Relaxed crystal structures

Sc9In3O2 (P-3m1), relaxed in r2SCAN:
{"group": "P-3m1", "cell": {"a": 6.321, "c": 7.745}, "sites": [["Sc", "3e", 0.5, 0, 0], ["Sc", "6i", 0.1665, 0.8335, 0.3329], ["In", "1a", 0, 0, 0], ["In", "2d", "1/3", "2/3", 0.6663], ["O", "2d", "1/3", "2/3", 0.1608]]}

Co3In2O8 (C2/m), relaxed in r2SCAN:
{"group": "C2/m", "cell": {"a": 10.376, "b": 5.724, "c": 4.832, "beta": 109.84}, "sites": [["Co", "2a", 0, 0, 0], ["Co", "4h", 0, 0.2545, 0.5], ["In", "4i", 0.2783, 0, 0.8358], ["O", "4i", 0.1001, 0, 0.4108], ["O", "4i", 0.396, 0, 0.5574], ["O", "8j", 0.1111, 0.2219, 0.8965]]}

InRuO4 (P21/c), relaxed in r2SCAN:
{"group": "P2_1/c", "cell": {"a": 5.678, "b": 4.74, "c": 5.579, "beta": 110.56}, "sites": [["In", "2a", 0, 0, 0], ["Ru", "2d", 0.5, 0, 0.5], ["O", "4e", 0.1721, 0.1656, 0.377], ["O", "4e", 0.3704, 0.7123, 0.679]]}

InRuO4 (P2/c), relaxed in r2SCAN:
{"group": "P2/c", "cell": {"a": 4.688, "b": 5.74, "c": 5.197, "beta": 92.83}, "sites": [["In", "2f", 0.5, 0.6725, 0.25], ["Ru", "2e", 0, 0.1535, 0.25], ["O", "4g", 0.2162, 0.8986, 0.4419], ["O", "4g", 0.2535, 0.3759, 0.3983]]}

InIrO4 (P21/c), relaxed in r2SCAN:
{"group": "P2_1/c", "cell": {"a": 5.741, "b": 4.683, "c": 5.545, "beta": 108.92}, "sites": [["In", "2a", 0, 0, 0], ["Ir", "2d", 0.5, 0, 0.5], ["O", "4e", 0.1693, 0.1601, 0.3713], ["O", "4e", 0.3709, 0.7104, 0.6739]]}

InIrO4 (P2/c), relaxed in r2SCAN:
{"group": "P2/c", "cell": {"a": 4.616, "b": 5.768, "c": 5.313, "beta": 92.75}, "sites": [["In", "2f", 0.5, 0.6615, 0.25], ["Ir", "2e", 0, 0.1448, 0.25], ["O", "4g", 0.2161, 0.8967, 0.4393], ["O", "4g", 0.2533, 0.3731, 0.404]]}

InOsO4 (P21/c), relaxed in r2SCAN:
{"group": "P2_1/c", "cell": {"a": 5.715, "b": 4.723, "c": 5.605, "beta": 110.29}, "sites": [["In", "2a", 0, 0, 0], ["Os", "2d", 0.5, 0, 0.5], ["O", "4e", 0.1708, 0.1657, 0.3744], ["O", "4e", 0.372, 0.7112, 0.6782]]}

InOsO4 (P2/c), relaxed in r2SCAN:
{"group": "P2/c", "cell": {"a": 4.683, "b": 5.768, "c": 5.25, "beta": 92.58}, "sites": [["In", "2f", 0.5, 0.6673, 0.25], ["Os", "2e", 0, 0.1527, 0.25], ["O", "4g", 0.2154, 0.8979, 0.4405], ["O", "4g", 0.2542, 0.3757, 0.4016]]}

In2Ru2O7 (Fd-3m), relaxed in r2SCAN:
{"group": "Fd-3m", "origin": 2, "cell": {"a": 9.99}, "sites": [["In", "16c", 0, 0, 0], ["Ru", "16d", 0.5, 0.5, 0.5], ["O", "8a", 0.125, 0.125, 0.125], ["O", "48f", 0.412, 0.125, 0.125]]}

Ni2InSbO6 (R3), relaxed in r2SCAN:
{"group": "R3", "cell": {"a": 5.217, "c": 14.041}, "sites": [["Ni", "3a", 0, 0, 0], ["Ni", "3a", 0, 0, 0.4946], ["In", "3a", 0, 0, 0.2058], ["Sb", "3a", 0, 0, 0.6967], ["O", "9b", 0.0163, 0.7171, 0.6006], ["O", "9b", 0.024, 0.3481, 0.7616]]}

RuO2 (P42/mnm), relaxed in r2SCAN:
{"group": "P4_2/mnm", "cell": {"a": 4.497, "c": 3.111}, "sites": [["Ru", "2a", 0, 0, 0], ["O", "4f", 0.3045, 0.3045, 0]]}
